Relaxed structures from a DFT study of gaseous Hf(NEtMe)3; name: tris(ethylmethylamido)hafnium

They can include metastable forms and fragments. An ion may have rearranged or come apart. Learned potentials proposed many of the starting structures.

The neutral form of Hf(NEtMe)3 (9 C, 24 H, 1 Hf and 3 N atoms, doublet), relaxed in ωB97X-D3(BJ):
37
pbc="F F F"
Hf 0.062 -0.875 -0.098
C -1.659 -1.464 2.481
C -2.595 -0.798 1.477
N -1.94 -0.55 0.205
C -2.834 0.055 -0.762
H -2.176 -1.671 3.43
H -1.283 -2.426 2.088
H -0.789 -0.827 2.712
H -2.976 0.153 1.906
H -3.486 -1.44 1.327
H -3.234 1.023 -0.4
H -2.308 0.253 -1.709
H -3.703 -0.595 -0.987
C 2.246 1.169 -2.023
C 1.362 0.263 -2.867
N 0.507 -0.581 -2.06
C -0.355 -1.439 -2.858
H 2.92 0.578 -1.384
H 2.865 1.816 -2.664
H 1.64 1.811 -1.364
H 0.74 0.883 -3.547
H 1.997 -0.362 -3.527
H 0.219 -2.148 -3.483
H -1.008 -2.055 -2.206
H -1.021 -0.857 -3.526
C 0.023 2.071 1.803
C 1.309 1.276 1.992
N 1.335 0.089 1.168
C 2.601 -0.62 1.205
H -0.1 2.367 0.748
H -0.861 1.478 2.085
H 0.031 2.984 2.418
H 2.177 1.922 1.742
H 1.43 1.011 3.064
H 3.447 0.018 0.882
H 2.575 -1.496 0.522
H 2.841 -1.02 2.209

The cation of Hf(NEtMe)3 (9 C, 24 H, 1 Hf and 3 N atoms, charge +1, singlet), relaxed in ωB97X-D3(BJ):
37
pbc="F F F"
Hf -0.252 0.134 -0.543
C -2.808 0.626 -1.208
C -2.616 1.621 -0.055
N -1.222 1.607 0.382
C -0.869 2.65 1.327
H -2.689 -0.428 -0.884
H -3.816 0.68 -1.641
H -2.135 0.855 -2.069
H -2.891 2.63 -0.411
H -3.307 1.364 0.768
H -1.083 3.654 0.916
H -1.432 2.544 2.271
H 0.204 2.593 1.562
C 2.772 -0.822 1.145
C 2.909 0.364 0.204
N 1.656 0.676 -0.469
C 1.739 1.829 -1.362
H 2.012 -0.63 1.918
H 3.729 -1.022 1.649
H 2.483 -1.734 0.599
H 3.246 1.255 0.766
H 3.689 0.161 -0.553
H 2.473 1.677 -2.172
H 0.758 2.022 -1.861
H 1.987 2.762 -0.826
C 0.064 -2.247 -1.745
C -0.203 -2.675 -0.294
N -0.519 -1.514 0.535
C -0.9 -1.828 1.898
H -0.812 -1.726 -2.196
H 0.981 -1.632 -1.849
H 0.226 -3.112 -2.401
H -1.051 -3.384 -0.288
H 0.678 -3.219 0.091
H -1.154 -0.904 2.437
H -1.777 -2.5 1.925
H -0.075 -2.327 2.437

The anion of Hf(NEtMe)3 (9 C, 24 H, 1 Hf and 3 N atoms, charge -1, singlet), relaxed in ωB97X-D3(BJ):
37
pbc="F F F"
Hf -0.307 0.342 0.233
C -0.283 0.571 3.725
C -0.268 1.948 3.071
N -0.398 1.862 1.642
C -0.485 3.161 1.011
H -0.121 0.642 4.814
H -1.251 0.075 3.552
H 0.505 -0.07 3.294
H 0.673 2.476 3.351
H -1.092 2.561 3.503
H 0.426 3.78 1.183
H -1.359 3.747 1.365
H -0.609 3.056 -0.084
C -0.552 0.591 -3.879
C 0.181 -0.066 -2.704
N 0.519 0.821 -1.613
C 1.468 1.852 -1.939
H -0.812 -0.159 -4.648
H -1.48 1.063 -3.52
H 0.065 1.366 -4.364
H -0.477 -0.861 -2.303
H 1.094 -0.579 -3.09
H 1.782 2.376 -1.02
H 1.072 2.621 -2.638
H 2.392 1.439 -2.403
C 0.237 -3.621 -0.946
C 0.789 -2.519 -0.03
N -0.216 -1.704 0.621
C -0.999 -2.41 1.604
H 1.059 -4.156 -1.453
H -0.348 -4.366 -0.383
H -0.424 -3.188 -1.713
H 1.461 -2.989 0.724
H 1.439 -1.853 -0.627
H -0.363 -2.856 2.405
H -1.611 -3.231 1.177
H -1.711 -1.72 2.085
